Relaxed structures from a DFT study of Ge (Fd-3m); in uniaxial strain normal to (110)

They can include metastable forms, forms that only their symmetry keeps from distorting, and reference structures, such as a clean host or a free molecule. Many lattices were held, and may come from another functional.

The crystal (Ge), relaxed in r2SCAN with its uniaxial tensile strain held at 1.2% and no other strain:
{"group": "Imma", "cell": {"a": 4.017, "b": 4.065, "c": 5.681}, "sites": [["Ge", "4e", 0, 0.25, 0.8757]]}

The crystal (Ge), relaxed in r2SCAN with its uniaxial tensile strain held at 3% and no other strain:
{"group": "Imma", "cell": {"a": 4.017, "b": 4.138, "c": 5.681}, "sites": [["Ge", "4e", 0, 0.25, 0.8768]]}

The crystal (Ge), relaxed in r2SCAN with its uniaxial tensile strain held at 6% and no other strain:
{"group": "Imma", "cell": {"a": 4.017, "b": 4.258, "c": 5.681}, "sites": [["Ge", "4e", 0, 0.25, 0.8782]]}

The crystal (Ge), relaxed in r2SCAN with its uniaxial tensile strain held at 9% and no other strain:
{"group": "Imma", "cell": {"a": 4.017, "b": 4.379, "c": 5.681}, "sites": [["Ge", "4e", 0, 0.25, 0.8798]]}

The crystal (Ge), relaxed in r2SCAN with its uniaxial tensile strain held at 12% and no other strain:
{"group": "Imma", "cell": {"a": 4.017, "b": 4.499, "c": 5.681}, "sites": [["Ge", "4e", 0, 0.25, 0.8809]]}

The crystal (Ge), relaxed in r2SCAN with its uniaxial tensile strain held at 15% and no other strain:
{"group": "Imma", "cell": {"a": 4.017, "b": 4.62, "c": 5.681}, "sites": [["Ge", "4e", 0, 0.25, 0.882]]}

The crystal (Ge), relaxed in r2SCAN with its uniaxial tensile strain held at 18% and no other strain:
{"group": "Imma", "cell": {"a": 4.017, "b": 4.74, "c": 5.681}, "sites": [["Ge", "4e", 0, 0.25, 0.8828]]}

The crystal (Ge), relaxed in r2SCAN with its uniaxial tensile strain held at 21% and no other strain:
{"group": "Imma", "cell": {"a": 4.017, "b": 4.861, "c": 5.681}, "sites": [["Ge", "4e", 0, 0.25, 0.8833]]}

The crystal (Ge), relaxed in r2SCAN with its uniaxial tensile strain held at 27% and no other strain:
{"group": "Imma", "cell": {"a": 4.017, "b": 5.102, "c": 5.681}, "sites": [["Ge", "4e", 0, 0.25, 0.8827]]}

The crystal (Ge), relaxed in r2SCAN with its uniaxial tensile strain held at 30% and no other strain:
{"group": "Imma", "cell": {"a": 4.017, "b": 5.222, "c": 5.681}, "sites": [["Ge", "4e", 0, 0.25, 0.8816]]}

The crystal (Ge), relaxed in r2SCAN with its uniaxial tensile strain held at 24% and no other strain:
{"group": "Imma", "cell": {"a": 4.017, "b": 4.981, "c": 5.681}, "sites": [["Ge", "4e", 0, 0.25, 0.8827]]}

The crystal (Ge), relaxed in PBEsol with its uniaxial tensile strain held at 1.2% and no other strain:
{"group": "Imma", "cell": {"a": 4.013, "b": 4.061, "c": 5.675}, "sites": [["Ge", "4e", 0, 0.25, 0.8758]]}

The crystal (Ge), relaxed in PBEsol with its uniaxial tensile strain held at 3% and no other strain:
{"group": "Imma", "cell": {"a": 4.013, "b": 4.133, "c": 5.675}, "sites": [["Ge", "4e", 0, 0.25, 0.877]]}

The crystal (Ge), relaxed in PBEsol with its uniaxial tensile strain held at 6% and no other strain:
{"group": "Imma", "cell": {"a": 4.013, "b": 4.254, "c": 5.675}, "sites": [["Ge", "4e", 0, 0.25, 0.8787]]}

The crystal (Ge), relaxed in PBEsol with its uniaxial tensile strain held at 9% and no other strain:
{"group": "Imma", "cell": {"a": 4.013, "b": 4.374, "c": 5.675}, "sites": [["Ge", "4e", 0, 0.25, 0.8801]]}

The crystal (Ge), relaxed in PBEsol with its uniaxial tensile strain held at 12% and no other strain:
{"group": "Imma", "cell": {"a": 4.013, "b": 4.494, "c": 5.675}, "sites": [["Ge", "4e", 0, 0.25, 0.8817]]}

The crystal (Ge), relaxed in PBEsol with its uniaxial tensile strain held at 15% and no other strain:
{"group": "Imma", "cell": {"a": 4.013, "b": 4.615, "c": 5.675}, "sites": [["Ge", "4e", 0, 0.25, 0.8831]]}

The crystal (Ge), relaxed in PBEsol with its uniaxial tensile strain held at 18% and no other strain:
{"group": "Imma", "cell": {"a": 4.013, "b": 4.735, "c": 5.675}, "sites": [["Ge", "4e", 0, 0.25, 0.884]]}

The crystal (Ge), relaxed in PBEsol with its uniaxial tensile strain held at 21% and no other strain:
{"group": "Imma", "cell": {"a": 4.013, "b": 4.856, "c": 5.675}, "sites": [["Ge", "4e", 0, 0.25, 0.8844]]}

The crystal (Ge), relaxed in PBEsol with its uniaxial tensile strain held at 24% and no other strain:
{"group": "Imma", "cell": {"a": 4.013, "b": 4.976, "c": 5.675}, "sites": [["Ge", "4e", 0, 0.25, 0.885]]}

The crystal (Ge), relaxed in PBEsol with its uniaxial tensile strain held at 30% and no other strain:
{"group": "Imma", "cell": {"a": 4.013, "b": 5.217, "c": 5.675}, "sites": [["Ge", "4e", 0, 0.25, 0.8834]]}

The crystal (Ge), relaxed in PBEsol with its uniaxial tensile strain held at 33% and no other strain:
{"group": "Imma", "cell": {"a": 4.013, "b": 5.337, "c": 5.675}, "sites": [["Ge", "4e", 0, 0.25, 0.8822]]}

The crystal (Ge), relaxed in PBEsol with its uniaxial tensile strain held at 27% and no other strain:
{"group": "Imma", "cell": {"a": 4.013, "b": 5.096, "c": 5.675}, "sites": [["Ge", "4e", 0, 0.25, 0.8841]]}

The crystal (Ge), relaxed in RPBE with its uniaxial tensile strain held at 1.2% and no other strain:
{"group": "Imma", "cell": {"a": 4.114, "b": 4.163, "c": 5.818}, "sites": [["Ge", "4e", 0, 0.25, 0.8757]]}

The crystal (Ge), relaxed in RPBE with its uniaxial tensile strain held at 3% and no other strain:
{"group": "Imma", "cell": {"a": 4.114, "b": 4.237, "c": 5.818}, "sites": [["Ge", "4e", 0, 0.25, 0.8767]]}

The crystal (Ge), relaxed in RPBE with its uniaxial tensile strain held at 6% and no other strain:
{"group": "Imma", "cell": {"a": 4.114, "b": 4.361, "c": 5.818}, "sites": [["Ge", "4e", 0, 0.25, 0.8782]]}

The crystal (Ge), relaxed in RPBE with its uniaxial tensile strain held at 9% and no other strain:
{"group": "Imma", "cell": {"a": 4.114, "b": 4.484, "c": 5.818}, "sites": [["Ge", "4e", 0, 0.25, 0.8795]]}

The crystal (Ge), relaxed in RPBE with its uniaxial tensile strain held at 12% and no other strain:
{"group": "Imma", "cell": {"a": 4.114, "b": 4.608, "c": 5.818}, "sites": [["Ge", "4e", 0, 0.25, 0.6191]]}

The crystal (Ge), relaxed in RPBE with its uniaxial tensile strain held at 15% and no other strain:
{"group": "Imma", "cell": {"a": 4.114, "b": 4.731, "c": 5.818}, "sites": [["Ge", "4e", 0, 0.25, 0.8819]]}

The crystal (Ge), relaxed in RPBE with its uniaxial tensile strain held at 18% and no other strain:
{"group": "Imma", "cell": {"a": 4.114, "b": 4.854, "c": 5.818}, "sites": [["Ge", "4e", 0, 0.25, 0.8822]]}

The crystal (Ge), relaxed in RPBE with its uniaxial tensile strain held at 21% and no other strain:
{"group": "Imma", "cell": {"a": 4.114, "b": 4.978, "c": 5.818}, "sites": [["Ge", "4e", 0, 0.25, 0.8826]]}

The crystal (Ge), relaxed in RPBE with its uniaxial tensile strain held at 27% and no other strain:
{"group": "Imma", "cell": {"a": 4.114, "b": 5.225, "c": 5.818}, "sites": [["Ge", "4e", 0, 0.25, 0.8813]]}

The crystal (Ge), relaxed in RPBE with its uniaxial tensile strain held at 30% and no other strain:
{"group": "Imma", "cell": {"a": 4.114, "b": 5.348, "c": 5.818}, "sites": [["Ge", "4e", 0, 0.25, 0.8803]]}

The crystal (Ge), relaxed in RPBE with its uniaxial tensile strain held at 24% and no other strain:
{"group": "Imma", "cell": {"a": 4.114, "b": 5.101, "c": 5.818}, "sites": [["Ge", "4e", 0, 0.25, 0.6181]]}
